Relaxed surfaces of Mg3S8 (R-3)

Miller indices refer to the conventional cell with roughly a = 8.6 Å, c = 10.5 Å. A slab's termination, or an adsorbate's site, needn't be the most stable one. Unless it was free, the lattice is the bulk crystal's, which may come from another functional.

A (02-21) slab (12 Mg and 32 S atoms, net moment 1.7 μB), relaxed in r2SCAN+rVV10:
44
Lattice="8.5138 0 0 4.2569 7.4338 0 0 0 27.673" pbc="T T F"
S 4.871 1.764 6.821
S 2.757 1.813 7.06
S 6.545 5.514 7.872
S 10.072 5.808 7.935
Mg 3.916 0.029 8.362
Mg 6.009 3.227 8.424
Mg 2.157 3.521 8.672
S 11.477 6.357 9.336
S 7.613 1.901 9.853
S 7.068 5.67 9.914
S 4.203 3.446 10.077
S 4.222 1.401 10.576
S 9.234 2.931 10.573
S 5.536 6.682 10.832
S 10.644 6.13 11.208
Mg 6.376 1.197 12.004
Mg 2.13 1.265 12.074
Mg 4.272 4.937 12.187
S 6.446 3.686 12.821
S 8.49 0.907 13.437
S 2.984 3.174 13.555
S 7.641 6.964 13.566
S 5.13 0.349 14.107
S 9.786 4.139 14.118
S 4.281 6.407 14.236
S 6.325 3.627 14.852
Mg 8.499 2.376 15.486
Mg 10.641 6.048 15.599
Mg 6.395 6.116 15.669
S 2.126 1.183 16.465
S 7.235 0.632 16.841
S 3.537 4.382 17.1
S 8.549 5.912 17.097
S 8.567 3.867 17.596
S 5.702 1.643 17.759
S 5.158 5.412 17.82
S 1.294 0.956 18.337
Mg 10.614 3.792 19.001
Mg 6.762 4.086 19.249
Mg 8.855 7.285 19.311
S 2.699 1.505 19.738
S 6.226 1.799 19.801
S 10.013 5.5 20.613
S 7.9 5.549 20.852

A (10-14) slab (30 Mg and 80 S atoms), relaxed in r2SCAN+rVV10 with the first 40 atoms held:
110
Lattice="8.5138 0 0 0 20.876 0 0 0 26.4841" pbc="T T F"
Mg 0 8.713 11.37
Mg 0 19.151 11.37
S 0.79 3.137 11.89
S 0.79 13.575 11.89
S 2.966 0.301 12.116
S 2.966 10.739 12.116
S 4.257 3.845 12.355
S 4.257 14.283 12.355
S 6.433 1.031 12.642
Mg 2.128 5.24 12.609
Mg 6.385 5.24 12.609
S 6.338 9.45 12.576
S 6.433 11.469 12.642
Mg 2.128 15.679 12.609
Mg 6.385 15.679 12.609
S 6.338 19.888 12.576
S 0 6.636 12.863
S 0 17.074 12.863
S 1.291 10.18 13.102
S 1.291 20.618 13.102
S 3.467 7.344 13.327
S 3.467 17.782 13.327
Mg 4.257 1.768 13.848
Mg 4.257 12.206 13.848
S 5.047 6.63 14.368
S 5.047 17.069 14.368
S 7.223 3.794 14.594
S 7.223 14.232 14.594
S 0 7.339 14.832
S 0 17.777 14.832
S 2.081 2.506 15.053
S 2.176 4.525 15.12
Mg 2.128 8.734 15.087
Mg 6.385 8.734 15.087
S 2.081 12.944 15.053
S 2.176 14.963 15.12
Mg 2.128 19.172 15.087
Mg 6.385 19.172 15.087
S 4.257 10.13 15.341
S 4.257 20.568 15.341
S 2.687 4.285 6.974
S 2.687 14.723 6.974
S 4.138 7.513 7.138
S 4.138 17.951 7.138
S 7.883 4.3 7.58
S 7.883 14.738 7.58
S 7.978 6.251 7.705
S 7.978 16.689 7.705
S 8.437 9.818 7.796
S 8.437 20.256 7.796
Mg 6.004 8.8 7.913
Mg 6.004 19.238 7.913
S 1.256 3.319 7.959
S 1.256 13.757 7.959
Mg 2.361 8.873 8.063
Mg 2.361 19.311 8.063
S 3.345 0.693 8.243
S 3.345 11.131 8.243
Mg 3.842 5.664 8.729
Mg 3.842 16.102 8.729
S 4.965 0.007 9.36
S 4.965 10.445 9.36
S 7.12 7.321 9.61
S 7.12 17.759 9.61
S 8.413 0.291 9.702
S 8.413 10.729 9.702
Mg 2.091 1.719 10.17
S 1.88 6.009 10.196
Mg 2.091 12.157 10.17
S 1.88 16.447 10.196
Mg 6.34 1.818 10.275
S 4.198 3.285 10.319
Mg 6.34 12.256 10.275
S 4.198 13.723 10.319
S 2.182 8.039 10.415
S 2.182 18.477 10.415
S 5.558 6.427 10.51
S 5.558 16.865 10.51
S 7.7 3.864 10.887
S 7.7 14.302 10.887
S 5.414 3.319 15.455
S 5.414 13.757 15.455
Mg 0 5.133 16.204
Mg 0 15.571 16.204
S 7.452 0.237 16.308
S 7.452 10.675 16.308
S 4.849 6.173 16.44
S 4.849 16.611 16.44
S 0.902 0.107 16.885
S 0.902 10.545 16.885
Mg 6.544 2.287 17.309
Mg 6.544 12.725 17.309
S 6.056 7.562 17.411
S 6.056 18.001 17.411
Mg 1.827 2.555 17.515
Mg 1.827 12.993 17.515
S 2.274 7.689 17.554
Mg 4.231 9.194 17.552
S 2.274 18.127 17.554
Mg 4.231 19.632 17.552
S 4.294 1.212 18.138
S 8.282 3.699 18.137
S 4.294 11.65 18.138
S 8.282 14.137 18.137
S 1.167 9.213 18.468
S 1.167 19.651 18.468
S 2.832 3.607 19.639
S 2.832 14.045 19.639
S 4.096 2.128 20.02
S 4.096 12.566 20.02

A (10-11) slab (12 Mg and 32 S atoms), relaxed in r2SCAN+rVV10 with the first 22 atoms held:
44
Lattice="8.5138 0 0 0 8.5663 0 0 0 24.5726" pbc="T T F"
S 2.966 2.11 10.247
S 7.223 6.393 10.247
S 6.433 3.01 10.253
S 2.176 7.294 10.253
Mg 0 0.026 10.81
Mg 4.257 4.309 10.81
S 6.338 1.325 11.367
S 1.291 2.225 11.374
S 2.081 5.608 11.367
S 5.548 6.508 11.374
S 3.467 0.042 13.199
S 4.257 3.479 13.23
S 7.724 4.325 13.199
S 0 7.762 13.23
Mg 2.128 2.194 13.83
Mg 6.385 2.194 13.83
Mg 2.128 6.477 13.83
Mg 6.385 6.477 13.83
S 0 0.909 14.43
S 4.257 5.192 14.43
S 5.047 0.063 14.461
S 0.79 4.346 14.461
S 7.567 4.2 6.92
S 3.311 8.483 6.92
S 4.236 3.366 7.085
S 8.492 7.649 7.085
S 0.936 4.232 7.73
S 5.193 8.515 7.73
Mg 2.214 2.029 7.876
Mg 6.337 2.196 7.892
Mg 6.471 6.312 7.876
Mg 2.08 6.479 7.892
S 8.495 0.804 8.292
S 4.238 5.088 8.292
S 5.936 2.698 16.367
S 1.679 6.981 16.367
S 5.316 0.761 16.547
S 2.531 2.012 16.499
S 1.059 5.044 16.547
S 6.788 6.295 16.499
Mg 3.876 4.185 16.639
Mg 8.133 8.468 16.639
S 0.737 2.007 17.493
S 4.994 6.29 17.493

A (11-23) slab (24 Mg and 64 S atoms), relaxed in r2SCAN+rVV10 with the first 34 atoms held:
88
Lattice="12.0776 0 0 -6.0017 13.4698 0 0 0 25.13" pbc="T T F"
S 3.565 4.596 10.73
S 9.604 4.596 10.73
S -0.631 11.357 10.661
S 5.408 11.357 10.661
S 3.551 1.023 10.979
S 9.589 1.023 10.979
S -0.607 7.801 10.96
S 5.431 7.801 10.96
Mg -0.019 1.337 11.767
Mg 6.02 1.337 11.767
Mg -3.019 8.072 11.767
Mg 3.019 8.072 11.767
S 2.451 1.652 12.556
S 8.49 1.652 12.556
S 0.607 8.343 12.574
S 6.646 8.343 12.574
S -3.565 11.548 12.805
S 2.474 11.548 12.805
S 0.631 4.787 12.874
S 6.67 4.787 12.874
Mg 0.019 10.771 13.121
Mg 6.057 10.771 13.121
S -0.631 3.285 13.368
S 5.408 3.285 13.368
S -2.437 9.993 13.437
S 3.602 9.993 13.437
S -2.451 6.42 13.686
S 3.588 6.42 13.686
S -0.57 13.199 13.668
S 5.469 13.199 13.668
Mg 3.019 0 14.475
Mg 9.058 0 14.475
Mg 0.019 6.735 14.475
Mg 6.057 6.735 14.475
S -1.047 12.113 6.896
S 4.992 12.113 6.896
S 2.493 0.878 7.267
S 8.531 0.878 7.267
S -2.22 7.042 7.606
S 3.819 7.042 7.606
S -0.302 6.635 7.998
S 5.737 6.635 7.998
S -2.474 9.117 8.046
S 3.565 9.117 8.046
Mg 0.226 0.291 8.099
Mg 6.265 0.291 8.099
S -0.682 2.574 8.13
S 5.357 2.574 8.13
S -2.502 12.767 8.173
S 3.537 12.767 8.173
Mg 3.049 2.587 9.157
Mg 9.088 2.587 9.157
Mg -0.109 9.436 9.168
Mg 5.93 9.436 9.168
S -3.682 9.538 9.661
S 2.357 9.538 9.661
S 0.583 3.002 9.759
S 6.622 3.002 9.759
S 2.423 6.163 10.144
S 8.462 6.163 10.144
S -5.248 12.838 10.322
S 0.791 12.838 10.322
Mg -0.035 5.359 10.424
Mg 6.004 5.359 10.424
S 0.595 0.437 15.24
S 6.634 0.437 15.24
S 2.379 7.203 15.228
S 8.418 7.203 15.228
S -1.846 9.496 15.422
S 4.193 9.496 15.422
S 0.142 10.138 15.608
S 6.181 10.138 15.608
Mg -0.005 3.079 15.75
Mg 6.034 3.079 15.75
S 3.789 1.875 16.106
S 9.828 1.875 16.106
Mg 3.38 5.177 16.057
Mg 9.418 5.177 16.057
S -0.369 5.352 16.531
S 5.67 5.352 16.531
S 2.282 3.122 16.786
S 8.321 3.122 16.786
S -2.435 12.462 16.841
S 3.604 12.462 16.841
Mg 0.147 12.195 16.929
Mg 6.185 12.195 16.929
S -3.819 12.289 18.295
S 2.22 12.289 18.295

A (20-25) slab (18 Mg and 48 S atoms, net moment 2.3 μB), relaxed in r2SCAN+rVV10 with the first 25 atoms held:
66
Lattice="8.5138 0 0 4.2569 14.1503 0 0 0 24.8968" pbc="T T F"
S 10.595 13.823 10.426
S 1.291 0.483 10.816
S 5.047 7.487 10.856
Mg 4.257 2.609 11.195
S 8.514 8.266 11.189
Mg 6.385 9.684 11.195
Mg 10.642 9.684 11.195
S 4.257 11.102 11.201
S 7.724 11.881 11.534
S 7.223 4.734 11.575
S 2.176 5.545 11.965
S 2.081 3.546 12.253
S 5.548 4.357 12.643
S 9.304 11.361 12.684
S 4.257 0.826 13.029
Mg 8.514 6.482 13.023
S 4.257 12.139 13.017
Mg 6.385 13.558 13.023
Mg 10.642 13.558 13.023
S 7.724 1.604 13.362
S 2.966 8.608 13.403
S 6.433 9.419 13.793
S 6.338 7.419 14.081
S 0.79 1.084 14.512
S 9.805 8.231 14.471
S 6.758 8.45 6.172
S 4.452 2.016 6.931
S 4.421 4.045 7.181
S 0.122 0.34 7.27
S 5.29 9.281 7.296
S 7.592 4.274 7.708
Mg 1.98 1.733 7.821
Mg 6.887 1.878 7.821
S 11.38 11.327 7.76
Mg 8.249 9.294 7.929
S 9.624 4.086 8.166
S 6.246 10.502 8.647
S 9.874 10.786 8.971
S 4.291 4.487 9.23
S 8.504 7.269 9.338
Mg 4.186 13.034 9.261
Mg 6.44 5.757 9.512
Mg 2.186 5.895 9.515
S 3.517 8.077 9.603
S 3.054 0.78 9.82
S 6.506 1.704 10.282
Mg 2.064 3.171 14.746
Mg 6.383 3.288 14.7
S 4.259 1.911 14.809
S 8.513 4.639 14.953
Mg 4.239 10.176 15.022
S 6.992 12.745 15.539
S 11.589 13.214 15.794
S 10.604 11.489 15.987
S 3.299 4.964 16.185
Mg 5.986 7.219 16.52
S 5.278 12.183 16.452
S 5.298 4.781 16.61
Mg 2.29 7.423 16.562
Mg 4.179 0.322 16.686
S 8.351 5.057 17.013
S 4.219 8.689 17.036
S 6.653 0.405 17.141
S 8.39 7.077 17.386
S 2.341 3.288 17.552
S 3.823 2.168 18.276

A (10-14) slab (30 Mg and 80 S atoms, net moment 0.9 μB), relaxed in r2SCAN+rVV10 with the first 42 atoms held:
110
Lattice="8.5138 0 0 0 20.876 0 0 0 26.7094" pbc="T T F"
Mg 0 5.262 11.37
Mg 0 15.7 11.37
S 0.79 10.124 11.89
S 0.79 20.562 11.89
S 2.966 7.288 12.116
S 2.966 17.726 12.116
S 4.257 0.394 12.355
S 4.257 10.832 12.355
Mg 2.128 1.79 12.609
Mg 6.385 1.79 12.609
S 6.338 5.999 12.576
S 6.433 8.018 12.642
Mg 2.128 12.228 12.609
Mg 6.385 12.228 12.609
S 6.338 16.437 12.576
S 6.433 18.456 12.642
S 0 3.185 12.863
S 0 13.623 12.863
S 1.291 6.73 13.102
S 1.291 17.168 13.102
S 3.467 3.893 13.327
S 3.467 14.331 13.327
Mg 4.257 8.756 13.848
Mg 4.257 19.194 13.848
S 5.047 3.18 14.368
S 5.047 13.618 14.368
S 7.223 0.344 14.594
S 7.223 10.782 14.594
S 0 3.888 14.832
S 0 14.326 14.832
S 2.176 1.074 15.12
Mg 2.128 5.283 15.087
Mg 6.385 5.283 15.087
S 2.081 9.493 15.053
S 2.176 11.512 15.12
Mg 2.128 15.721 15.087
Mg 6.385 15.721 15.087
S 2.081 19.931 15.053
S 4.257 6.679 15.341
S 4.257 17.117 15.341
S 5.548 10.223 15.58
S 5.548 20.661 15.58
S 5.045 0.238 7.07
S 4.311 3.981 7.205
S 6.225 11.63 7.272
S 4.33 14.462 7.257
S 6.37 19.738 7.61
S 7.063 9.882 7.707
S 0.043 6.393 7.798
S 0.727 10.197 7.834
S 0.088 16.841 7.761
Mg 2.534 5.459 7.973
S 1.246 12.062 7.96
Mg 6.323 15.579 7.982
Mg 2.523 15.852 7.999
Mg 6.172 5.284 8.096
S 3.274 18.241 8.061
S 3.471 7.72 8.219
S 5.216 17.887 8.543
Mg 4.637 2.103 8.746
Mg 4.561 12.613 8.934
S 0.821 1.277 9.007
S 5.01 6.973 9.434
S 7.227 3.797 9.718
S 0.044 7.249 9.727
S 0.033 17.755 9.681
S 7.285 14.214 9.759
S 2.258 2.408 10.005
S 2.25 12.978 10.054
S 2.081 4.434 10.21
Mg 2.158 8.67 10.17
Mg 6.456 8.844 10.164
Mg 6.477 19.279 10.237
S 4.234 10.284 10.32
S 2.165 15 10.285
Mg 2.217 19.113 10.25
S 4.311 20.684 10.349
S 8.058 0.608 10.578
S 5.533 3.215 10.782
S 7.708 10.908 10.901
S 5.568 13.842 10.856
Mg 0.03 1.648 16.218
S 7.523 7.259 16.22
Mg 0.06 12.076 16.241
S 4.852 2.642 16.407
S 4.75 13.131 16.415
S 7.465 17.632 16.359
S 0.921 6.984 16.856
S 0.93 17.53 16.896
S 4.258 7.654 17.313
S 6.12 4.016 17.384
S 6.016 14.468 17.393
S 2.172 4.067 17.509
Mg 2.029 9.395 17.497
S 2.271 14.658 17.545
Mg 6.624 19.646 17.461
Mg 1.963 20.019 17.509
Mg 6.655 9.187 17.569
Mg 4.227 16.153 17.553
Mg 4.185 5.334 17.81
S 0.007 10.591 18.128
S 4.301 18.637 18.112
S 8.388 0.219 18.165
S 1.043 5.586 18.416
S 1.215 16.207 18.474
S 3.242 11.134 18.891
S 3.268 0.552 19.234
S 5.055 10.75 19.609
S 5.422 8.772 19.75
S 4.257 19.817 19.876

A (01-12) slab (18 Mg and 48 S atoms), relaxed in r2SCAN+rVV10 with the first 22 atoms held:
66
Lattice="8.5138 0 0 0 12.0776 0 0 0 26.3226" pbc="T T F"
S 0.79 0.52 11.443
Mg 4.257 2.908 11.448
S 0.79 6.559 11.443
Mg 4.257 8.947 11.448
S 7.724 5.296 11.452
S 7.724 11.335 11.452
S 4.257 5.32 12.299
S 4.257 11.359 12.299
S 6.433 2.34 12.742
S 6.433 8.379 12.742
S 1.291 3.454 13.537
S 1.291 9.492 13.537
S 2.966 2.325 13.642
Mg 2.128 5.909 13.589
Mg 6.385 5.909 13.589
S 2.966 8.364 13.642
Mg 2.128 11.948 13.589
Mg 6.385 11.948 13.589
S 6.338 3.439 14.437
S 6.338 9.478 14.437
S 0 0.459 14.88
S 0 6.498 14.88
S 4.501 4.031 7.185
S 3.663 5.773 7.174
S 4.501 10.07 7.185
S 3.663 11.812 7.174
S 8.459 5.752 7.833
S 8.459 11.791 7.833
S 2.332 2.401 8.342
S 2.332 8.44 8.342
S 6.707 2.194 8.398
Mg 0.197 3.509 8.386
S 6.707 8.233 8.398
Mg 0.197 9.548 8.386
S 5.46 3.678 9.114
S 5.46 9.716 9.114
Mg 1.968 0.025 9.262
Mg 1.968 6.063 9.262
Mg 6.602 6.01 9.423
Mg 6.602 12.049 9.423
S 2.179 3.567 10.054
S 2.179 9.606 10.054
S 4.282 0.477 10.56
S 4.282 6.515 10.56
S 4.927 0.645 15.521
S 3.505 5.185 15.538
S 4.927 6.684 15.521
S 3.505 11.224 15.538
Mg 8.482 2.858 15.778
Mg 8.482 8.896 15.778
S 0.038 5.3 16.626
S 0.038 11.339 16.626
S 2.063 2.122 17.386
S 5.362 3.51 17.395
S 2.063 8.161 17.386
S 5.362 9.548 17.395
Mg 6.34 0.16 17.461
Mg 6.34 6.199 17.461
Mg 2.437 5.528 17.709
Mg 2.437 11.566 17.709
S 7.067 2.474 18.007
S 7.067 8.513 18.007
S 4.858 4.88 18.895
S 4.858 10.918 18.895
S 1.946 3.354 18.974
S 1.946 9.393 18.974

A (10-10) slab (30 Mg and 80 S atoms, net moment 1.3 μB), relaxed in r2SCAN+rVV10 with the first 38 atoms held:
110
Lattice="8.5138 0 0 0 21.0471 0 0 0 26.6087" pbc="T T F"
S 2.176 7.386 11.136
S 2.176 17.91 11.136
S 0.79 3.878 11.358
S 0.79 14.402 11.358
S 7.223 6.645 11.647
S 7.223 17.169 11.647
Mg 2.128 1.754 12.075
Mg 6.385 1.754 12.075
Mg 2.128 12.278 12.075
Mg 6.385 12.278 12.075
S 5.548 7.386 12.504
S 5.548 17.91 12.504
S 3.467 10.153 12.793
S 3.467 20.677 12.793
S 2.081 6.645 13.015
S 2.081 17.169 13.015
S 0 1.046 13.304
Mg 4.257 5.262 13.304
S 0 9.478 13.304
S 0 11.569 13.304
Mg 4.257 15.785 13.304
S 0 20.002 13.304
S 6.433 3.878 13.593
S 6.433 14.402 13.593
S 5.047 0.37 13.815
S 5.047 10.894 13.815
S 2.966 3.137 14.105
S 2.966 13.661 14.105
Mg 2.128 8.77 14.533
Mg 6.385 8.77 14.533
Mg 2.128 19.293 14.533
Mg 6.385 19.293 14.533
S 1.291 3.878 14.962
S 1.291 14.402 14.962
S 7.724 6.645 15.251
S 7.724 17.169 15.251
S 6.338 3.137 15.473
S 6.338 13.661 15.473
S 4.912 6.213 6.784
S 5.208 4.286 7.389
S 3.882 17.416 7.375
S 3.359 15.404 7.523
S 5.168 14.387 7.568
S 3.256 3.57 7.653
S 8.395 7.939 8.339
S 0.116 16.41 8.269
S 8.298 18.396 8.338
S 8.468 5.847 8.398
S 4.199 7.104 8.533
S 2.545 10.657 8.47
S 6.529 10.982 8.494
S 6.46 0.634 8.612
Mg 6.079 8.579 8.595
Mg 4.457 12.262 8.641
Mg 4.159 1.512 8.713
S 5.233 17.856 8.84
S 2.839 20.536 9.006
Mg 2.162 5.277 9.574
Mg 6.452 15.701 9.601
Mg 6.467 5.113 9.721
Mg 2.078 15.833 9.804
S 1.347 10.902 10.045
S 1.289 0.321 10.094
S 7.742 3.035 10.332
S 7.736 13.607 10.288
S 6.331 10.196 10.469
S 6.356 20.778 10.469
Mg 4.263 19.324 10.743
Mg 0.03 8.739 10.783
Mg 8.489 19.285 10.813
S 4.266 4.558 10.874
S 4.243 13.023 10.945
S 4.282 15.106 10.888
S 4.264 2.481 10.976
S 4.25 18.566 15.633
S 4.232 5.941 15.721
S 4.271 8.024 15.664
S 4.248 16.489 15.734
Mg 0.025 1.762 15.796
Mg 8.484 12.308 15.826
Mg 4.251 1.723 15.865
S 2.158 0.27 16.14
S 2.183 10.851 16.139
S 0.778 7.44 16.32
S 0.772 18.012 16.277
S 7.225 20.726 16.514
S 7.167 10.146 16.563
Mg 6.436 5.214 16.805
Mg 2.047 15.935 16.888
Mg 2.062 5.346 17.007
Mg 6.352 15.77 17.035
S 5.675 0.511 17.603
S 3.281 3.191 17.768
Mg 4.355 19.535 17.896
Mg 4.057 8.785 17.967
Mg 2.434 12.468 18.014
S 2.054 20.413 17.996
S 1.984 10.065 18.114
S 5.969 10.39 18.139
S 4.315 13.943 18.075
S 0.045 15.2 18.21
S 0.216 2.651 18.271
S 8.398 4.637 18.34
S 0.119 13.108 18.269
S 3.346 6.66 19.041
S 5.258 17.478 18.956
S 5.155 5.643 19.085
S 4.632 3.631 19.233
S 3.306 16.762 19.22
S 3.602 14.834 19.824

A (12-32) slab (30 Mg and 80 S atoms, net moment 2.7 μB), relaxed in r2SCAN+rVV10 with the first 42 atoms held:
110
Lattice="8.5663 0 0 -0.1047 20.8758 0 0 0 27.1155" pbc="T T F"
Mg 8.54 1.747 11.336
S 8.524 5.956 11.278
Mg 8.488 12.185 11.336
S 8.472 16.394 11.278
S 8.504 7.975 11.394
S 8.451 18.413 11.394
S 2.173 0.368 11.623
S 2.121 10.806 11.623
S 3.374 7.313 11.825
S 3.322 17.751 11.825
S 5.504 10.165 12.085
S 5.451 20.603 12.085
Mg 2.089 5.23 12.567
Mg 6.372 5.23 12.567
Mg 2.037 15.667 12.567
Mg 6.32 15.667 12.567
S 7.241 0.294 13.049
S 7.189 10.732 13.049
S 0.804 3.146 13.309
S 0.752 13.584 13.309
S 2.006 10.091 13.512
S 1.953 20.529 13.512
S 4.241 2.484 13.741
S 4.189 12.922 13.741
Mg 4.205 8.712 13.799
Mg 4.152 19.15 13.799
S 4.221 4.503 13.856
S 4.168 14.941 13.856
S 6.404 7.333 14.086
S 6.351 17.771 14.086
S 7.658 3.841 14.288
S 7.605 14.278 14.288
S 1.22 6.693 14.548
S 1.168 17.131 14.548
Mg 2.089 1.757 15.03
Mg 6.372 1.757 15.03
Mg 2.037 12.195 15.03
Mg 6.32 12.195 15.03
S 2.906 7.26 15.512
S 2.853 17.698 15.512
S 5.035 10.112 15.772
S 4.982 20.55 15.772
S 6.113 5.604 6.652
S 5.385 16.35 6.739
S 4.105 5.845 6.974
S 5.486 18.271 7.236
S 3.342 18.906 7.355
S 4.208 10.948 7.888
S 2.397 17.357 8.263
S 7.145 5.576 8.381
S 0.851 10.052 8.357
S 3.654 20.398 8.743
S 4.273 9.039 8.799
Mg 4.316 15.725 8.947
S 6.456 3.489 9.001
Mg 5.953 12.122 9.002
Mg 4.349 4.842 9.142
S 6.452 14.451 9.109
Mg 2.363 11.863 9.151
S 8.332 19.161 9.214
S 7.638 0.165 9.266
S 1.219 3.144 9.549
S 7.748 10.578 9.491
S 1.027 13.789 9.531
Mg 5.748 19.435 9.876
Mg 2.073 8.771 10.192
Mg 6.325 8.678 10.285
Mg 2.089 19.165 10.26
S 2.92 14.191 10.409
S 2.848 3.642 10.628
S 5.059 6.565 10.821
S 5.085 17.178 10.844
S 6.381 3.094 11.003
S 6.291 13.549 11.033
S 6.362 6.614 16.02
S 8.425 9.441 16.114
S 6.593 17.405 16.105
Mg 0.053 5.276 16.249
Mg -0.026 15.613 16.224
S 8.459 11.456 16.396
S 3.301 0.299 16.649
S 8.443 1.436 16.574
S 2.315 3.861 16.644
S 3.242 10.654 16.734
S 2.193 14.215 16.746
S 5.512 13.869 16.969
Mg 1.709 19.201 17.007
S 5.712 3.103 17.216
Mg 6.194 8.746 17.458
Mg 6.31 19.365 17.639
Mg 2.559 8.34 17.657
S 7.694 2.99 17.796
S 8.422 20.655 17.788
S 7.345 14.138 18.018
S 0.641 17.299 18.133
Mg 5.957 16.102 18.153
S 0.734 6.751 18.329
S 0.065 8.7 18.288
Mg 4.273 12.23 18.316
Mg 4.136 1.65 18.492
S 2.206 3.174 18.589
S 3.927 18.831 18.643
S 2.091 13.385 18.727
Mg 2.387 15.756 18.701
S 4.51 7.817 19.031
S 5.932 10.778 19.332
S 7.506 17.731 19.268
S 4.957 20.373 19.63
S 4.195 17.03 19.707
S 4.459 9.574 20.17

A (01-12) slab (18 Mg and 48 S atoms, net moment 0.2 μB), relaxed in r2SCAN+rVV10 with the first 28 atoms held:
66
Lattice="8.5138 0 0 0 12.0776 0 0 0 27.1784" pbc="T T F"
S 0.79 0.52 11.443
Mg 4.257 2.908 11.448
S 0.79 6.559 11.443
Mg 4.257 8.947 11.448
S 7.724 5.296 11.452
S 7.724 11.335 11.452
S 4.257 5.32 12.299
S 4.257 11.359 12.299
S 6.433 2.34 12.742
S 6.433 8.379 12.742
S 1.291 3.454 13.537
S 1.291 9.492 13.537
S 2.966 2.325 13.642
Mg 2.128 5.909 13.589
Mg 6.385 5.909 13.589
S 2.966 8.364 13.642
Mg 2.128 11.948 13.589
Mg 6.385 11.948 13.589
S 6.338 3.439 14.437
S 6.338 9.478 14.437
S 0 0.459 14.88
S 0 6.498 14.88
S 5.047 0.483 15.726
Mg 0 2.871 15.731
S 3.467 5.259 15.735
S 5.047 6.521 15.726
Mg 0 8.91 15.731
S 3.467 11.298 15.735
S 1.673 7.237 7.362
S 6.668 6.936 7.562
S 5.449 10.903 7.662
S 0.631 11.651 7.682
Mg 0.577 9.348 7.942
S 3.228 8.408 8.181
S 0.606 2.919 8.541
S 5.66 3.254 9.12
S 7.155 8.254 9.062
Mg 7.155 12.014 9.051
S 5.682 9.733 9.301
Mg 6.286 5.567 9.49
Mg 2.066 6.045 9.459
Mg 2.177 11.829 9.503
S 7.466 2.362 9.729
S 2.109 3.654 9.734
S 2.313 9.286 9.886
S 4.32 0.514 10.594
S 4.266 6.522 10.567
S 8.451 5.265 16.585
S 8.505 11.335 16.611
S 1.944 8.57 17.292
S 2.148 2.125 17.445
S 5.305 3.417 17.449
Mg 6.485 0.212 17.689
Mg 2.08 6.027 17.676
Mg 2.191 11.811 17.719
S 7.089 8.124 17.877
S 7.111 2.524 18.059
Mg 5.616 5.842 18.127
S 5.615 9.602 18.116
S 3.651 2.86 18.638
S 1.029 9.449 18.997
Mg 3.68 8.509 19.237
S 3.626 6.205 19.496
S 7.322 6.953 19.516
S 6.102 10.921 19.616
S 2.584 10.619 19.816

A (3-1-21) slab (24 Mg and 64 S atoms, net moment 1.6 μB), relaxed in r2SCAN+rVV10 with the first 24 atoms held:
88
Lattice="12.0776 0 0 5.9274 13.5358 0 0 0 25.0958" pbc="T T F"
Mg 6.02 5.38 11.201
Mg 12.059 5.38 11.201
S 11.372 12.401 11.949
S 17.411 12.401 11.949
S 3.565 5.593 12.013
S 9.604 5.593 12.013
S 3.588 2.133 12.327
S 9.626 2.133 12.327
S 5.394 8.89 12.28
S 11.433 8.89 12.28
Mg 6.057 1.314 12.548
Mg 12.096 1.314 12.548
Mg 9.021 8.082 12.548
Mg 15.06 8.082 12.548
S 2.488 0.495 12.769
S 8.527 0.495 12.769
S 6.609 7.274 12.816
S 12.648 7.274 12.816
S 6.67 3.763 13.146
S 12.709 3.763 13.146
S 8.438 10.571 13.083
S 14.477 10.571 13.083
Mg 5.983 10.784 13.895
Mg 12.022 10.784 13.895
S 4.289 2.8 6.404
S 8.694 0.91 7.095
S 2.372 0.109 7.245
S 8.606 2.98 7.254
Mg 6.289 3.748 7.484
S 11.959 11.377 7.842
S 3.802 1.472 7.933
Mg 9.644 11.804 8.137
S 7.356 6.005 8.243
Mg 0.215 0.143 8.636
S 13.654 7.282 8.56
S 9.721 0.311 8.838
S 6.401 11.283 8.769
Mg 13.156 13.14 8.892
S 5.571 6.683 9.024
S 11.726 7.203 9.129
S 15.761 9.937 9.196
S 11.543 3.58 9.459
S 5.504 3.345 9.738
Mg 9.192 2.724 9.834
Mg 5.969 9.053 9.823
Mg 11.91 9.758 9.801
Mg 3.035 2.756 10.019
S 14.355 8.732 9.97
S 12.72 1.989 10.138
S 8.47 8.642 10.091
S 9.529 10.401 10.124
S 6.792 1.766 10.198
S 8.394 5.137 10.341
S 2.426 5.152 10.39
S 6.959 12.066 10.683
S 13.119 11.717 11.081
S 10.962 4.447 14.015
S 5.044 4.098 14.413
S 9.578 11.012 14.706
S 15.687 11.027 14.755
S 11.362 0.862 14.898
S 5.433 0.639 14.958
S 14.552 5.763 14.972
S 3.534 7.522 15.005
S 9.726 7.432 15.126
Mg 8.968 13.408 15.077
Mg 12.171 6.406 15.295
Mg 6.034 7.111 15.273
Mg 14.888 13.44 15.262
S 6.5 12.819 15.357
S 12.537 12.584 15.637
S 8.32 6.227 15.9
S 12.355 8.961 15.966
S 6.432 9.481 16.072
Mg 10.924 3.024 16.203
S 8.432 2.317 16.258
S 5.602 4.881 16.327
Mg 5.861 2.486 16.46
S 10.426 8.882 16.536
S 4.647 10.159 16.853
Mg 2.36 4.36 16.959
S 2.274 1.156 17.163
S 12.122 4.787 17.254
Mg 5.714 12.416 17.612
S 15.475 13.184 17.842
S 3.704 2.519 17.851
S 9.46 1.718 18.001
S 7.714 13.364 18.692
